Relaxed crystal structures

CaPt3Si2 (C2/m), relaxed in r2SCAN:
{"group": "C2/m", "cell": {"a": 14.547, "b": 4.086, "c": 7.638, "beta": 113.27}, "sites": [["Ca", "4i", 0.16, 0, 0.0794], ["Pt", "4i", 0.0266, 0, 0.3328], ["Pt", "4i", 0.3219, 0, 0.5809], ["Pt", "4i", 0.3817, 0, 0.2692], ["Si", "4i", 0.1706, 0, 0.6362], ["Si", "4i", 0.4846, 0, 0.8372]]}

Ca2Pt3Ge (R-3m), relaxed in r2SCAN:
{"group": "R-3m", "cell": {"a": 5.575, "c": 12.332}, "sites": [["Ca", "6c", 0, 0, 0.3748], ["Pt", "9d", 0.5, 0, 0.5], ["Ge", "3a", 0, 0, 0]]}

Ca2Pt3Zn (R-3m), relaxed in r2SCAN:
{"group": "R-3m", "cell": {"a": 5.554, "c": 12.364}, "sites": [["Ca", "6c", 0, 0, 0.3747], ["Pt", "9d", 0.5, 0, 0.5], ["Zn", "3a", 0, 0, 0]]}

Pt3Cd2Zn (P4/mmm), relaxed in r2SCAN:
{"group": "P4/mmm", "cell": {"a": 2.945, "c": 11.095}, "sites": [["Zn", "1a", 0, 0, 0], ["Cd", "2g", 0, 0, 0.3243], ["Pt", "2h", 0.5, 0.5, 0.1455], ["Pt", "1d", 0.5, 0.5, 0.5]]}

Na2MgPt3 (R-3m), relaxed in r2SCAN:
{"group": "R-3m", "cell": {"a": 5.414, "c": 12.819}, "sites": [["Na", "6c", 0, 0, 0.3816], ["Pt", "9d", 0.5, 0, 0.5], ["Mg", "3a", 0, 0, 0]]}

Na2Pt3Se (R-3m), relaxed in PBEsol:
{"group": "R-3m", "cell": {"a": 5.422, "c": 12.494}, "sites": [["Na", "6c", 0, 0, 0.378], ["Pt", "9d", 0.5, 0, 0.5], ["Se", "3a", 0, 0, 0]]}

Pt3Tl2Pb (P6/mmm), relaxed in r2SCAN:
{"group": "P6/mmm", "cell": {"a": 5.654, "c": 4.829}, "sites": [["Pb", "1a", 0, 0, 0], ["Pt", "3f", 0.5, 0, 0], ["Tl", "2d", "1/3", "2/3", 0.5]]}

Pt3HgTl2 (P6/mmm), relaxed in r2SCAN:
{"group": "P6/mmm", "cell": {"a": 5.663, "c": 4.66}, "sites": [["Hg", "1a", 0, 0, 0], ["Pt", "3f", 0.5, 0, 0], ["Tl", "2d", "1/3", "2/3", 0.5]]}

Pt3Hg2Pb (P6/mmm), relaxed in r2SCAN:
{"group": "P6/mmm", "cell": {"a": 5.616, "c": 4.693}, "sites": [["Pb", "1a", 0, 0, 0], ["Pt", "3f", 0.5, 0, 0], ["Hg", "2d", "1/3", "2/3", 0.5]]}

Pt3Hg2Tl (P6/mmm), relaxed in PBEsol:
{"group": "P6/mmm", "cell": {"a": 5.624, "c": 4.536}, "sites": [["Tl", "1a", 0, 0, 0], ["Pt", "3f", 0.5, 0, 0], ["Hg", "2d", "1/3", "2/3", 0.5]]}

Pt3Hg2Zn (P4/mmm), relaxed in r2SCAN:
{"group": "P4/mmm", "cell": {"a": 2.953, "c": 11.311}, "sites": [["Zn", "1a", 0, 0, 0], ["Hg", "2g", 0, 0, 0.3231], ["Pt", "2h", 0.5, 0.5, 0.1419], ["Pt", "1d", 0.5, 0.5, 0.5]]}

LiPt3Cd2 (P4/mmm), relaxed in PBEsol:
{"group": "P4/mmm", "cell": {"a": 2.924, "c": 10.708}, "sites": [["Li", "1a", 0, 0, 0], ["Cd", "2g", 0, 0, 0.319], ["Pt", "2h", 0.5, 0.5, 0.1405], ["Pt", "1d", 0.5, 0.5, 0.5]]}

Pt3HgZn2 (P4/mmm), relaxed in r2SCAN:
{"group": "P4/mmm", "cell": {"a": 2.908, "c": 10.859}, "sites": [["Hg", "1a", 0, 0, 0], ["Zn", "2g", 0, 0, 0.3441], ["Pt", "2h", 0.5, 0.5, 0.193], ["Pt", "1d", 0.5, 0.5, 0.5]]}
